Relaxed surfaces of Y27Ge53 (C2)

Miller indices refer to the conventional cell with roughly a = 6.8 Å, b = 11.7 Å, c = 42.3 Å, beta = 96.1°. A slab's termination, or an adsorbate's site, needn't be the most stable one. Unless it was free, the lattice is the bulk crystal's, which may come from another functional.

A (001) slab (106 Ge and 54 Y atoms), relaxed in LDA with the first 134 atoms held:
160
Lattice="6.7539 0 0 -0.002 11.6993 0 0 0 57.0793" pbc="T T F"
Y 5.483 1.959 12.192
Y 2.299 4.003 12.192
Y 5.66 5.737 12.191
Y 2.105 7.809 12.192
Y 5.675 9.852 12.192
Y 2.282 11.587 12.191
Ge 0.221 0.423 14.168
Ge 2.869 1.947 14.168
Ge 0.222 3.481 14.167
Ge 3.597 6.273 14.168
Ge 6.245 7.796 14.168
Ge 3.598 9.331 14.167
Ge 4.483 0 14.255
Ge 4.48 3.9 14.329
Ge 1.105 5.85 14.255
Ge 1.102 9.749 14.329
Y 2.253 0.019 16.257
Y 5.612 1.921 16.256
Y 2.201 3.908 16.256
Y 5.629 5.868 16.257
Y 2.234 7.771 16.256
Y 5.577 9.758 16.256
Ge 4.482 -0.001 18.322
Ge 1.104 1.949 18.308
Ge 3.609 2.365 18.306
Ge 6.244 3.911 18.306
Ge 3.59 5.419 18.303
Ge 1.104 5.849 18.322
Ge 4.48 7.799 18.308
Ge 0.231 8.215 18.306
Ge 2.866 9.761 18.306
Ge 0.212 11.268 18.303
Y 2.244 0.001 20.354
Y 5.6 1.934 20.356
Y 2.221 3.915 20.354
Y 5.62 5.851 20.354
Y 2.222 7.783 20.356
Y 5.597 9.765 20.354
Ge 4.469 0.001 22.396
Ge 0.205 0.41 22.404
Ge 2.851 1.942 22.407
Ge 0.241 3.473 22.405
Ge 4.484 3.891 22.403
Ge 1.091 5.85 22.396
Ge 3.581 6.259 22.404
Ge 6.227 7.792 22.407
Ge 3.617 9.323 22.405
Ge 1.106 9.741 22.403
Y 5.587 1.925 24.443
Y 2.209 7.775 24.443
Y 2.238 3.946 24.451
Y 5.615 5.837 24.454
Y 5.614 9.796 24.451
Y 2.237 11.687 24.454
Ge 1.107 1.954 26.426
Ge 4.483 7.803 26.426
Ge 4.481 0.005 26.496
Ge 3.61 2.384 26.496
Ge 6.236 3.901 26.494
Ge 1.103 5.854 26.496
Ge 0.232 8.234 26.496
Ge 2.858 9.75 26.494
Ge 3.588 5.436 26.56
Ge 0.21 11.285 26.56
Y 2.327 0.052 28.54
Y 5.624 1.956 28.54
Y 2.12 3.833 28.54
Y 5.703 5.902 28.54
Y 2.246 7.806 28.54
Y 5.496 9.682 28.54
Ge 4.242 4.303 30.52
Ge 0.864 10.152 30.52
Ge 0.86 1.513 30.586
Ge 3.363 1.941 30.583
Ge 1.61 5.848 30.583
Ge 4.236 7.363 30.586
Ge 6.739 7.79 30.583
Ge 4.986 11.697 30.583
Ge 6.74 3.894 30.653
Ge 3.362 9.744 30.653
Y 2.227 0.008 32.625
Y 5.579 1.939 32.636
Y 2.277 3.878 32.628
Y 5.603 5.857 32.625
Y 2.201 7.789 32.636
Y 5.653 9.728 32.628
Ge 6.73 0.001 34.677
Ge 3.353 1.933 34.683
Ge 0.869 2.385 34.674
Ge 4.952 3.885 34.675
Ge 0.848 5.411 34.672
Ge 3.352 5.851 34.677
Ge 6.729 7.782 34.683
Ge 4.245 8.234 34.674
Ge 1.574 9.735 34.675
Ge 4.224 11.26 34.672
Y 2.242 0.006 36.725
Y 5.593 1.946 36.723
Y 2.242 3.879 36.725
Y 5.618 5.855 36.725
Y 2.215 7.796 36.723
Y 5.618 9.729 36.725
Ge 4.971 0.006 38.773
Ge 0.873 1.516 38.773
Ge 3.358 1.944 38.758
Ge 6.734 3.894 38.771
Ge 4.229 4.313 38.776
Ge 1.593 5.856 38.773
Ge 4.249 7.366 38.773
Ge 6.734 7.794 38.758
Ge 3.357 9.743 38.771
Ge 0.851 10.163 38.776
Y 2.261 0.005 40.823
Y 5.588 1.963 40.823
Y 2.226 3.865 40.823
Y 5.637 5.854 40.823
Y 2.21 7.813 40.823
Y 5.602 9.714 40.823
Ge 3.36 1.945 42.825
Ge 3.357 5.843 42.75
Ge 6.736 7.794 42.825
Ge 6.733 11.692 42.75
Ge 0.867 2.364 42.912
Ge 4.972 3.892 42.911
Ge 0.861 5.424 42.911
Ge 4.243 8.214 42.912
Ge 1.594 9.742 42.911
Ge 4.237 11.273 42.911
Y 2.163 0.097 44.888
Y 5.557 1.832 44.887
Y 2.357 3.903 44.887
Y 5.539 5.947 44.888
Y 2.179 7.682 44.887
Y 5.733 9.753 44.887
Ge 4.427 7.8 7.873
Ge 0.019 0.077 9.309
Ge 3.271 1.948 9.329
Ge 0.019 3.822 9.305
Ge 3.374 5.921 9.335
Ge 6.624 7.798 9.266
Ge 3.374 9.679 9.336
Ge 1.068 5.875 10.236
Ge 1.067 9.722 10.232
Ge 4.49 3.917 10.268
Ge 4.49 11.681 10.273
Ge 1.101 1.95 10.565
Ge 4.48 7.799 10.617
Ge 6.736 3.894 46.462
Ge 3.361 9.744 46.514
Ge 6.726 0.012 46.811
Ge 3.395 1.969 46.842
Ge 3.393 5.818 46.846
Ge 6.725 7.776 46.805
Ge 1.089 2.016 47.745
Ge 1.086 5.774 47.745
Ge 1.191 9.742 47.749
Ge 4.591 3.893 47.811
Ge 4.444 7.871 47.769
Ge 4.442 11.616 47.774
Ge 0.033 3.895 49.206

A (11-1) slab (106 Ge and 54 Y atoms), relaxed in LDA with the first 60 atoms held:
160
Lattice="6.7539 0 0 -1.1296 41.825 0 0 0 27.4358" pbc="T T F"
Y 2.244 33.557 11.471
Ge 4.469 35.596 11.567
Y 2.239 37.652 11.677
Ge 0.214 31.488 11.807
Ge 4.481 39.693 11.755
Y 2.327 41.736 11.803
Ge 6.118 1.95 11.953
Y 3.357 3.99 12.039
Ge 1.106 6.039 12.141
Y 3.371 8.086 12.233
Ge 0.212 39.736 12.176
Ge 6.101 10.131 12.328
Y 3.391 12.178 12.425
Ge 1.111 14.103 12.527
Y 3.293 16.244 12.523
Ge 5.356 6.014 12.58
Ge 1.111 18.188 12.714
Ge 5.576 19.125 12.822
Ge 1.107 23.363 12.949
Y 5.677 25.318 12.936
Ge 5.368 14.244 12.953
Ge 3.394 22.414 12.967
Ge 1.104 27.447 13.139
Y 5.579 29.373 13.22
Ge 2.868 31.421 13.313
Y 5.599 33.467 13.405
Ge 1.996 1.814 13.493
Ge 3.6 27.266 13.549
Ge 1.108 35.512 13.525
Y 5.616 37.561 13.566
Ge 2.86 39.599 13.706
Ge 4.494 1.928 13.908
Ge 1.982 10.062 13.869
Ge 3.619 35.495 13.943
Y 5.498 41.639 13.87
Y 0.031 3.9 14.016
Ge 2.706 5.945 14.105
Y -0.004 7.993 14.207
Ge 4.488 10.037 14.288
Y -0.02 12.086 14.412
Ge 2.726 14.173 14.482
Y 0.111 16.147 14.564
Ge 4.489 17.734 14.648
Ge 2.31 19.037 14.707
Ge 4.486 20.684 14.78
Ge -0.092 22.332 14.854
Ge 4.482 23.635 14.912
Ge 0.233 31.348 14.858
Y 2.107 25.222 14.977
Ge -0.507 27.195 15.082
Y 2.236 29.28 15.205
Ge 0.234 39.53 15.222
Ge 4.482 31.331 15.273
Y 2.224 33.376 15.384
Ge -0.525 35.425 15.472
Ge 5.377 5.874 15.603
Y 2.211 37.458 15.584
Ge 4.485 39.44 15.648
Y 2.248 41.551 15.745
Ge 1.116 1.767 15.855
Ge 5.502 2.099 7.807
Ge -0.125 40.03 7.755
Ge 1.214 2.191 7.924
Ge 5.487 6.222 8.057
Y 3.225 0.156 8.176
Ge 5.593 10.309 8.188
Y 3.421 4.112 8.3
Ge 1.299 10.348 8.283
Y 3.44 8.326 8.512
Ge 5.664 14.43 8.527
Ge 1.138 17.69 8.489
Y 3.466 12.303 8.702
Ge 5.933 19.203 8.666
Ge 3.034 22.737 8.833
Ge 1.077 24.264 8.787
Y 3.637 16.544 8.858
Ge 3.299 27.499 9.133
Ge 3.356 31.627 9.192
Y 5.326 25.36 9.261
Ge 0.904 31.578 9.354
Ge 3.387 35.677 9.428
Ge 1.108 20.932 9.528
Y 5.497 29.601 9.51
Ge 3.472 39.773 9.457
Y 5.512 33.575 9.696
Ge 2.021 6.148 9.757
Y 5.522 37.802 9.757
Ge 1.054 39.618 9.77
Y 6.705 -0.001 9.872
Y -0.091 4.137 10.035
Ge 4.488 2.057 10.059
Ge 2.013 14.42 10.073
Ge 4.468 6.141 10.247
Y -0.041 8.139 10.205
Ge 1.968 2.019 10.329
Ge 4.527 10.216 10.435
Y -0.02 12.314 10.397
Ge 2.162 18.837 10.543
Ge 4.46 14.273 10.623
Ge 2.01 10.211 10.704
Ge 4.616 18.383 10.745
Ge 0.055 22.928 10.726
Ge 0.205 27.363 10.662
Y -0.054 16.341 10.758
Ge 4.356 23.356 10.974
Ge 0.183 35.641 11.136
Y 2.27 25.385 11.177
Ge 4.512 27.456 11.229
Y 2.232 29.428 11.199
Ge 4.451 31.513 11.429
Y 3.342 3.769 16.036
Ge 1.135 5.86 15.996
Ge 5.397 14.044 16.115
Y 3.346 7.933 16.214
Ge 1.107 9.938 16.191
Ge 5.417 1.724 16.274
Y 3.326 11.939 16.376
Ge 1.151 13.993 16.4
Y 3.369 16.029 16.592
Ge 1.131 17.977 16.644
Ge 5.41 9.922 16.672
Ge 3.575 27.172 16.721
Ge 5.478 18.616 16.783
Ge 1.088 23.205 16.879
Ge 3.496 22.557 16.957
Y 5.604 25.149 17.008
Ge 1.068 27.192 17.007
Ge 3.611 35.34 17.078
Y 5.647 29.244 17.182
Ge 1.117 31.237 17.183
Ge 1.085 35.292 17.334
Y 5.655 33.24 17.398
Y 5.62 37.394 17.526
Y -1.013 41.38 17.492
Y 0.081 3.788 17.728
Ge 3.566 31.224 17.653
Ge 1.007 39.377 17.728
Y 0.087 7.755 17.925
Ge 2.199 1.639 17.991
Ge 3.472 39.594 17.959
Ge 4.683 5.753 18.062
Y 0.082 11.95 18.133
Ge 2.223 5.736 18.235
Y -0.056 15.903 18.332
Ge 2.149 9.845 18.368
Ge 4.646 13.808 18.536
Ge 2.2 14.001 18.662
Y 2.277 25.11 18.753
Ge 2.141 17.567 18.915
Ge 4.522 17.617 18.858
Y 2.143 29.063 18.926
Ge 4.452 23.357 19.117
Y 2.154 33.262 19.109
Y 2.277 37.184 19.143
Ge 0.08 23.399 19.177
Ge 4.33 27.176 19.153
Ge 0.023 26.979 19.258
Ge 0.093 31.154 19.368
Ge 4.35 35.225 19.5
Ge 0.062 35.323 19.592

A (001) slab (53 Ge and 27 Y atoms), relaxed in LDA with the first 64 atoms held:
80
Lattice="6.7539 0 0 -3.3759 5.8496 0 0 0 55.4358" pbc="T T F"
Y -1.044 2.034 12.191
Y 2.316 3.77 12.192
Y -1.238 5.841 12.192
Ge 3.634 1.512 14.168
Ge 0.252 4.302 14.167
Ge 2.901 5.83 14.168
Ge 1.137 1.931 14.329
Ge -2.241 3.882 14.255
Y 5.611 1.942 16.257
Y 2.285 3.901 16.256
Y -1.107 5.802 16.256
Ge 0.266 0.401 18.303
Ge 2.902 1.943 18.306
Ge 0.245 3.454 18.306
Ge -2.24 3.882 18.322
Ge 1.138 5.831 18.308
Y 5.631 1.943 20.354
Y 2.28 3.884 20.356
Y -1.123 5.816 20.354
Ge 3.646 1.499 22.407
Ge 1.143 1.938 22.403
Ge 4.52 3.87 22.396
Ge 0.25 4.322 22.405
Ge 2.921 5.823 22.404
Y 2.294 3.877 24.443
Y -1.108 1.945 24.454
Y -1.158 5.815 24.451
Ge 1.133 5.832 26.426
Ge 2.884 1.935 26.496
Ge 0.259 3.451 26.494
Ge 4.51 3.878 26.496
Ge 0.253 0.39 26.56
Y 5.546 1.989 28.54
Y 2.249 3.893 28.54
Y -1.002 5.77 28.54
Ge 0.907 1.523 30.52
Ge 3.392 1.942 30.583
Ge -2.492 4.322 30.583
Ge 1.637 5.838 30.586
Ge 0.012 3.891 30.653
Y 2.257 0.034 32.628
Y 5.634 1.925 32.625
Y 2.286 3.862 32.636
Ge 3.404 1.938 34.683
Ge 0.914 2.347 34.675
Ge -1.733 3.88 34.672
Ge 0.878 5.41 34.674
Ge 3.389 5.829 34.677
Y 2.274 0.003 36.725
Y 5.628 1.939 36.725
Y 2.272 3.871 36.723
Ge 0.905 1.507 38.776
Ge 3.391 1.937 38.758
Ge 0.015 3.887 38.771
Ge 4.264 4.302 38.773
Ge 1.628 5.848 38.773
Y 5.619 1.956 40.823
Y 2.261 3.858 40.823
Y -1.082 5.846 40.823
Ge 3.39 1.938 42.825
Ge -3.361 5.837 42.75
Ge 0.897 2.361 42.911
Ge -1.75 3.884 42.911
Ge 0.897 5.419 42.912
Ge 1.137 5.832 7.796
Ge 3.436 1.85 9.236
Ge 0.058 3.965 9.235
Ge 3.293 5.832 9.236
Ge 1.137 1.933 10.175
Ge -2.24 3.882 10.179
Ge 1.137 5.832 10.578
Y 2.216 0.053 44.924
Y 5.609 1.861 44.924
Y 2.348 3.897 44.924
Ge 0.014 3.886 46.571
Ge 3.391 1.937 46.747
Ge -3.362 5.837 46.758
Ge 1.118 1.98 47.716
Ge -2.189 3.884 47.716
Ge 1.114 5.796 47.716

A (11-2) slab (106 Ge and 54 Y atoms), relaxed in LDA with the first 71 atoms held:
160
Lattice="6.7539 0 0 2.2464 42.5022 0 0 0 28.8595" pbc="T T F"
Ge 6.246 29.579 11.886
Ge 3.59 37.972 11.904
Ge 2.005 7.83 12.249
Y 6.719 9.927 12.186
Ge 1.999 12.054 12.176
Ge 3.286 20.364 12.162
Ge 8.366 42.003 12.238
Y 2.223 31.593 12.259
Ge 7.86 21.647 12.4
Y 3.359 1.509 12.603
Ge 4.491 11.891 12.572
Y 5.485 23.211 12.682
Ge 4.486 33.602 12.658
Ge 1.108 3.525 12.986
Y 2.24 35.626 12.98
Y 6.688 13.898 13.061
Ge 2.871 25.151 13.057
Ge 6.997 33.528 13.07
Ge 4.489 15.836 13.308
Ge 5.358 3.44 13.418
Y 3.373 5.54 13.358
Ge 2.203 16.78 13.42
Ge 3.611 29.295 13.406
Ge 6.238 37.625 13.4
Y 5.614 27.198 13.466
Ge 6.103 7.553 13.734
Ge 4.244 41.656 13.744
Ge 7.86 29.221 13.815
Y 2.122 39.624 13.843
Ge 6.772 20.017 14.016
Y 3.393 9.567 14.111
Y 5.602 31.231 14.207
Ge 6.742 41.713 14.171
Ge 4.484 20.934 14.252
Y 6.787 1.149 14.549
Ge 1.113 11.46 14.477
Ge 6.977 24.871 14.555
Ge 2.853 33.248 14.575
Y 2.286 22.829 14.718
Y 3.295 13.58 14.767
Ge 2.708 3.162 14.918
Ge 5.37 11.541 14.918
Ge 3.612 37.349 14.891
Ge 4.485 24.878 14.986
Y 5.589 35.247 14.966
Ge 1.113 15.48 15.224
Y 6.751 5.176 15.301
Ge 1.984 7.273 15.251
Y 2.255 26.849 15.336
Ge 7.863 37.201 15.302
Ge 5.578 16.393 15.459
Ge 4.49 7.19 15.662
Ge 4.484 28.876 15.734
Y 5.626 39.279 15.688
Y 6.736 9.202 16.067
Ge 3.396 19.631 16.055
Y 2.246 30.874 16.106
Ge 6.961 32.964 16.081
Ge 3.365 41.285 16.078
Ge 1.109 20.573 16.168
Ge 6.97 28.778 16.154
Ge 5.379 2.886 16.393
Ge 2.728 11.26 16.423
Y 5.679 22.512 16.424
Y 3.334 0.801 16.456
Ge 4.471 32.881 16.481
Ge 7.616 41.209 16.498
Ge 1.109 2.812 16.839
Y 6.867 13.204 16.776
Ge 7.86 24.593 16.917
Y 2.241 34.902 16.872
Ge 3.27 38.885 7.566
Ge 6.81 30.288 7.826
Ge 4.344 30.321 7.914
Y 2.262 28.361 7.982
Ge 5.505 0.232 8.159
Ge 3.475 22.408 8.17
Ge 7.837 22.375 8.227
Ge 1.215 0.275 8.277
Y 5.486 40.748 8.256
Y 2.163 32.228 8.597
Ge 6.827 34.343 8.612
Ge 3.453 25.827 8.849
Y 3.42 2.141 8.923
Ge 5.492 4.263 8.972
Y 5.663 23.965 9.03
Ge 7.741 25.98 9.017
Y 2.163 36.407 9.248
Ge 6.858 38.389 9.231
Ge 4.442 38.206 9.515
Y 5.63 27.925 9.562
Y 3.441 6.286 9.715
Ge 5.593 8.318 9.673
Ge 1.29 8.272 9.837
Y 2.203 40.357 9.918
Ge 7.841 29.97 10.057
Ge 6.877 21.147 10.168
Ge 3.607 29.891 10.308
Y 5.643 32.014 10.277
Ge 3.558 34.073 10.321
Ge 4.453 21.696 10.38
Ge 6.734 42.363 10.382
Y 3.426 10.171 10.465
Ge 5.632 12.251 10.494
Y 6.661 1.93 10.644
Ge 2.017 3.962 10.637
Ge 4.214 42.298 10.641
Y 2.249 23.626 10.702
Ge 7.865 33.971 10.756
Ge 4.465 3.882 11.125
Y 3.593 14.318 11.119
Y 5.66 35.95 11.068
Ge 1.2 15.765 11.168
Ge 5.57 16.514 11.169
Ge 4.466 25.699 11.156
Y 6.712 5.868 11.375
Ge 6.95 25.499 11.452
Y 2.198 27.579 11.531
Ge 7.872 38.006 11.494
Ge 7.434 18.259 11.755
Ge 4.517 7.887 11.876
Y 5.684 40.011 11.851
Ge 4.502 14.837 17.079
Y 5.546 26.45 17.202
Y 3.34 4.836 17.28
Ge 3.531 24.408 17.284
Ge 2.285 15.956 17.391
Ge 4.378 36.861 17.353
Y 2.355 38.884 17.387
Ge 1.102 6.821 17.535
Ge 6.849 37.028 17.606
Ge 4.912 18.213 17.735
Ge 3.414 28.498 17.844
Y 5.533 30.605 17.879
Ge 5.402 6.738 18.018
Y 3.329 8.779 17.978
Ge 5.403 10.898 18.026
Y 0.076 0.511 18.219
Ge 4.467 40.884 18.165
Ge 1.157 10.814 18.299
Ge 6.765 19.947 18.323
Ge 4.376 20.699 18.329
Y 1.967 22.118 18.357
Ge 7.714 32.526 18.485
Y 5.651 34.501 18.476
Y 3.387 12.818 18.739
Ge 3.418 32.543 18.682
Ge 4.681 2.425 18.809
Ge 6.536 24.128 18.846
Ge 2.229 2.367 19.011
Y 6.835 4.436 18.976
Ge 1.121 14.643 19.147
Ge 5.477 15.259 19.333
Ge 2.155 6.437 19.676
Y 6.843 8.548 19.731
Ge 4.633 10.287 20.383
Y 6.682 12.377 20.493
Ge 2.211 10.558 20.557
Ge 4.528 14.008 21.25
Ge 2.149 13.856 21.319

A (11-2) slab (159 Ge and 81 Y atoms), relaxed in LDA with the first 72 atoms held:
240
Lattice="6.7539 0 0 2.2464 42.5022 0 0 0 34.6096" pbc="T T F"
Y 3.295 13.58 14.767
Ge 2.708 3.162 14.918
Ge 5.37 11.541 14.918
Ge 3.612 37.349 14.891
Ge 4.485 24.878 14.986
Y 5.589 35.247 14.966
Ge 1.113 15.48 15.224
Y 6.751 5.176 15.301
Ge 1.984 7.273 15.251
Y 2.255 26.849 15.336
Ge 7.863 37.201 15.302
Ge 5.578 16.393 15.459
Ge 4.49 7.19 15.662
Ge 4.484 28.876 15.734
Y 5.626 39.279 15.688
Y 6.736 9.202 16.067
Ge 3.396 19.631 16.055
Y 2.246 30.874 16.106
Ge 6.961 32.964 16.081
Ge 3.365 41.285 16.078
Ge 1.109 20.573 16.168
Ge 6.97 28.778 16.154
Ge 5.379 2.886 16.393
Ge 2.728 11.26 16.423
Y 5.679 22.512 16.424
Y 3.334 0.801 16.456
Ge 4.471 32.881 16.481
Ge 7.616 41.209 16.498
Ge 1.109 2.812 16.839
Y 6.867 13.204 16.776
Ge 7.86 24.593 16.917
Y 2.241 34.902 16.872
Ge 4.491 14.764 17.077
Y 3.349 4.819 17.2
Ge 4.483 36.912 17.23
Ge 2.312 16.047 17.315
Ge 3.602 24.357 17.299
Y 5.581 26.489 17.263
Ge 1.114 6.819 17.575
Ge 4.488 17.668 17.613
Ge 2.871 28.505 17.637
Y 2.329 38.93 17.559
Ge 6.968 36.898 17.654
Y 3.343 8.853 17.937
Ge 5.377 10.98 17.926
Ge 6.664 19.29 17.913
Ge 5.383 6.756 17.999
Y 5.601 30.519 18.009
Ge 4.99 40.929 17.988
Ge 4.484 20.573 18.15
Ge 1.116 10.817 18.322
Y 6.737 0.435 18.353
Y 2.109 22.136 18.432
Ge 7.864 32.528 18.408
Ge 4.486 2.451 18.736
Y 5.618 34.552 18.731
Y 3.312 12.824 18.811
Ge 6.249 24.076 18.807
Ge 3.621 32.454 18.82
Y 6.751 4.465 19.108
Ge 1.113 14.761 19.058
Ge 1.982 2.366 19.168
Ge 5.581 15.706 19.17
Y 2.238 26.124 19.216
Ge 6.989 28.221 19.156
Ge 2.862 36.551 19.15
Ge 2.727 6.478 19.484
Ge 7.622 40.582 19.495
Ge 4.484 28.146 19.565
Y 5.5 38.55 19.593
Ge 3.396 18.943 19.766
Y 6.771 8.493 19.861
Ge 3.314 38.816 7.574
Ge 4.327 30.296 7.925
Ge 6.797 30.276 7.862
Y 2.232 28.349 8.027
Ge 5.502 0.209 8.169
Ge 3.465 22.437 8.175
Ge 1.217 0.267 8.29
Ge 7.831 22.389 8.259
Y 5.494 40.745 8.27
Y 2.148 32.193 8.616
Ge 6.819 34.34 8.641
Y 3.426 2.125 8.935
Ge 3.44 25.822 8.879
Ge 5.503 4.256 9.004
Y 5.655 23.966 9.047
Ge 7.73 25.953 9.057
Y 2.178 36.418 9.245
Ge 6.858 38.378 9.249
Y 5.607 27.903 9.572
Ge 4.45 38.244 9.576
Y 3.442 6.29 9.726
Ge 5.579 8.307 9.67
Ge 1.288 8.294 9.773
Y 2.21 40.35 9.898
Ge 7.781 29.951 10.121
Ge 6.876 21.119 10.173
Ge 3.584 34.083 10.246
Ge 3.564 29.893 10.305
Y 5.638 32.02 10.263
Ge 4.46 21.699 10.363
Ge 6.761 42.356 10.41
Y 3.445 10.175 10.452
Ge 5.619 12.289 10.53
Y 6.657 1.932 10.631
Ge 1.99 3.969 10.583
Ge 4.23 42.294 10.644
Y 2.236 23.592 10.755
Ge 7.902 33.971 10.764
Ge 1.116 15.654 10.964
Ge 4.43 3.88 11.14
Y 3.608 14.375 11.124
Y 5.691 35.941 11.059
Ge 5.577 16.632 11.195
Ge 4.457 25.675 11.177
Y 6.705 5.869 11.352
Ge 6.947 25.49 11.489
Y 2.185 27.572 11.55
Ge 7.902 38.025 11.51
Ge 7.555 18.261 11.782
Ge 4.543 7.896 11.895
Ge 6.034 29.596 11.882
Ge 3.625 37.948 11.928
Y 5.697 40.017 11.872
Ge 2.019 7.846 12.144
Y 6.727 9.975 12.103
Ge 2.006 12.101 12.075
Ge 3.285 20.35 12.094
Ge 8.487 42.014 12.218
Y 2.249 31.596 12.291
Ge 7.864 21.552 12.431
Y 3.33 1.497 12.63
Ge 4.448 11.895 12.608
Ge 4.499 33.624 12.59
Y 5.501 23.181 12.684
Ge 1.088 3.535 12.935
Y 6.682 13.926 12.993
Y 2.253 35.624 12.997
Ge 2.871 25.156 13.076
Ge 6.974 33.53 13.054
Ge 2.122 16.479 13.19
Ge 4.518 15.915 13.338
Ge 5.369 3.432 13.419
Y 3.355 5.543 13.381
Ge 6.241 37.601 13.379
Y 5.597 27.204 13.485
Ge 3.557 29.283 13.462
Ge 6.198 7.55 13.715
Ge 7.799 29.244 13.79
Ge 4.252 41.662 13.774
Y 2.127 39.631 13.874
Ge 6.779 19.915 13.992
Y 3.373 9.554 14.131
Ge 4.5 20.904 14.227
Y 5.586 31.242 14.213
Ge 6.767 41.719 14.158
Ge 1.107 11.48 14.407
Ge 6.984 24.874 14.535
Y 6.782 1.151 14.556
Ge 2.874 33.257 14.574
Y 2.293 22.812 14.734
Y 2.247 30.164 19.922
Ge 1.091 19.817 19.987
Ge 3.341 40.636 19.954
Ge 4.501 10.403 20.237
Y 3.388 0.089 20.277
Ge 6.134 32.161 20.323
Y 5.686 21.756 20.447
Ge 3.573 23.796 20.401
Y 6.65 12.526 20.51
Ge 6.182 2.079 20.686
Ge 1.996 10.487 20.657
Y 2.226 34.174 20.687
Ge 7.004 36.256 20.716
Ge 7.809 23.806 20.796
Y 3.365 4.096 21.02
Ge 5.395 6.192 20.996
Ge 4.471 14.465 21.017
Ge 4.494 36.086 21.046
Y 5.649 25.815 21.149
Ge 2.183 15.426 21.235
Ge 7.884 27.801 21.446
Ge 1.113 6.088 21.474
Y 2.242 38.202 21.547
Y 3.365 8.14 21.768
Ge 6.74 40.238 21.779
Ge 4.522 19.451 21.876
Y 2.407 21.436 21.876
Ge 3.568 27.699 21.908
Y 5.647 29.738 21.936
Ge 3.596 31.865 21.894
Ge 7.818 31.789 22.114
Ge 6.166 10.142 22.157
Ge 4.299 40.113 22.247
Ge 2.022 1.792 22.255
Ge 7.018 19.164 22.277
Y 8.97 42.164 22.3
Ge 4.542 1.743 22.515
Y 3.481 12.152 22.51
Y 5.627 33.836 22.635
Ge 1.124 13.784 22.8
Ge 4.434 23.561 22.813
Y 2.16 25.373 22.95
Y 6.712 3.765 23.04
Ge 7.762 35.772 23.141
Y 5.741 37.798 23.139
Ge 5.699 14.969 23.153
Ge 1.463 17.068 23.186
Ge 6.972 23.244 23.155
Ge 4.432 5.759 23.264
Ge 3.487 35.955 23.361
Ge 6.818 27.4 23.568
Y 2.151 29.547 23.606
Y 6.696 7.713 23.725
Ge 2.028 9.828 23.729
Ge 1.976 5.655 23.858
Ge 7.797 39.817 23.905
Ge 4.542 9.765 24.014
Ge 3.282 18.79 23.954
Y 5.703 41.964 23.955
Y 5.332 20.975 24.102
Y 2.285 33.393 24.185
Ge 4.356 31.399 24.263
Ge 1.47 20.51 24.417
Ge 6.823 31.513 24.37
Y 6.774 11.761 24.453
Ge 2.812 22.795 24.533
Ge 1.298 1.335 24.626
Ge 5.589 1.319 24.731
Y 3.467 3.353 24.694
Ge 4.512 13.61 24.864
Ge 2.114 14.196 25.065
Ge 5.546 5.388 25.385
Y 3.461 7.501 25.453
Ge 1.268 9.307 26.105
Y 3.337 11.323 26.22
Ge 5.586 9.452 26.267
Ge 5.536 12.831 27.032
Ge 1.164 12.918 26.971
